Relaxed surfaces of Sc4As3 (P4/nmm)

Miller indices refer to the conventional cell with roughly a = 3.9 Å, c = 18.1 Å. A slab's termination, or an adsorbate's site, needn't be the most stable one. Unless it was free, the lattice is the bulk crystal's, which may come from another functional.

A (001) slab (6 As and 8 Sc atoms, net moment 0.8 μB), relaxed in r2SCAN+rVV10 with the first 6 atoms held:
14
Lattice="3.906 0 0 0 3.906 0 0 0 30.761" pbc="T T F"
As 0.977 0.977 12.864
Sc 2.93 2.93 12.879
Sc 0.977 0.977 15.44
As 2.93 2.93 15.952
Sc 2.93 0.977 18.088
Sc 0.977 2.93 18.088
As 0.977 0.977 7.366
Sc 2.93 2.93 7.577
Sc 0.977 0.977 10.125
As 2.93 2.93 10.212
As 0.977 0.977 20.215
Sc 2.93 2.93 20.753
Sc 0.977 0.977 23.062
As 2.93 2.93 23.398

A (001) slab (6 As and 8 Sc atoms, net moment 0.9 μB), relaxed in r2SCAN+rVV10:
14
Lattice="3.906 0 0 0 3.906 0 0 0 30.7865" pbc="T T F"
As 2.93 2.93 7.399
Sc 0.977 0.977 7.557
As 0.977 0.977 10.18
Sc 2.93 2.93 10.165
Sc 0.977 0.977 12.757
As 2.93 2.93 13.248
Sc 2.93 0.977 15.393
Sc 0.977 2.93 15.393
As 0.977 0.977 17.539
Sc 2.93 2.93 18.029
Sc 0.977 0.977 20.621
As 2.93 2.93 20.606
Sc 2.93 2.93 23.229
As 0.977 0.977 23.388

A (110) slab (24 As and 32 Sc atoms, net moment 3.5 μB), relaxed in r2SCAN+rVV10 with the first 26 atoms held:
56
Lattice="5.524 0 0 0 18.5157 0 0 0 25.9479" pbc="T T F"
As 2.762 2.136 11.593
Sc 0 2.648 11.593
As 0 5.223 11.593
Sc 2.762 5.209 11.593
Sc 0 7.943 11.593
As 2.762 7.878 11.593
As 0 10.638 11.593
Sc 2.762 10.572 11.593
Sc 0 13.307 11.593
As 2.762 13.292 11.593
Sc 2.762 15.868 11.593
As 0 16.38 11.593
Sc 1.381 0 12.974
Sc 4.143 0 12.974
As 0 2.136 14.355
Sc 2.762 2.648 14.355
Sc 0 5.209 14.355
As 2.762 5.223 14.355
As 0 7.878 14.355
Sc 2.762 7.943 14.355
Sc 0 10.572 14.355
As 2.762 10.638 14.355
As 0 13.292 14.355
Sc 2.762 13.307 14.355
Sc 0 15.868 14.355
As 2.762 16.38 14.355
Sc 4.143 0 7.555
As 2.748 5.254 8.726
As 0.014 13.261 8.726
As 5.477 2.2 8.777
As 5.522 7.886 8.757
As 2.764 10.63 8.757
As 2.809 16.316 8.777
Sc 2.757 2.703 8.938
Sc 0.005 15.813 8.938
Sc 5.505 5.243 8.985
Sc 2.76 7.955 8.98
Sc 0.002 10.561 8.98
Sc 2.781 13.273 8.985
Sc 1.381 0 9.79
Sc 4.143 0 10.249
Sc 1.381 0 15.699
Sc 4.143 0 16.158
Sc 5.519 2.703 17.01
Sc 2.743 5.243 16.963
Sc 5.522 7.955 16.968
Sc 2.764 10.561 16.968
Sc 0.019 13.273 16.963
Sc 2.767 15.813 17.01
As 2.715 2.2 17.171
As 5.509 5.254 17.222
As 2.76 7.886 17.191
As 0.002 10.63 17.191
As 2.776 13.261 17.222
As 0.047 16.316 17.171
Sc 1.381 0 18.393

A (111) slab (24 As and 32 Sc atoms, net moment 3.6 μB), relaxed in r2SCAN+rVV10:
56
Lattice="5.524 0 0 2.762 18.7206 0 0 0 25.1967" pbc="T T F"
As 5.524 1.605 7.444
Sc 2.762 2.084 7.653
As 2.762 4.613 7.845
Sc 5.524 4.538 8.122
As 5.524 7.204 8.258
Sc 4.124 17.96 8.255
Sc 6.924 17.96 8.255
Sc 2.762 7.24 8.511
As 2.762 9.926 8.649
Sc 5.524 9.829 8.881
As 5.524 12.563 8.989
Sc 2.762 12.501 9.264
As 2.762 15.646 9.44
Sc 5.524 15.102 9.486
As 2.762 1.051 10.154
Sc 5.524 1.587 10.227
Sc 2.762 4.124 10.64
As 5.524 4.133 10.716
Sc 5.524 6.838 11.042
As 2.762 6.771 11.091
Sc 4.137 17.498 11.166
Sc 6.911 17.498 11.166
Sc 2.762 9.458 11.422
As 5.524 9.509 11.483
Sc 5.524 12.184 11.794
As 2.762 12.153 11.866
Sc 2.762 14.727 12.197
As 5.524 15.23 12.282
As 5.524 0.639 12.915
Sc 2.762 1.141 13
As 2.762 3.715 13.331
Sc 5.524 3.684 13.403
As 5.524 6.359 13.713
Sc 2.762 6.411 13.775
Sc 4.149 17.091 14.031
Sc 6.899 17.091 14.031
As 2.762 9.097 14.106
Sc 5.524 9.03 14.155
As 5.524 11.735 14.48
Sc 2.762 11.744 14.556
Sc 5.524 14.281 14.969
As 2.762 14.817 15.043
Sc 5.524 0.766 15.71
As 2.762 0.222 15.757
Sc 2.762 3.368 15.933
As 5.524 3.305 16.208
Sc 5.524 6.039 16.316
As 2.762 5.942 16.548
Sc 2.762 8.629 16.686
As 5.524 8.664 16.938
Sc 4.162 16.629 16.941
Sc 6.886 16.629 16.941
Sc 5.524 11.33 17.075
As 2.762 11.255 17.352
Sc 2.762 13.784 17.543
As 5.524 14.263 17.753
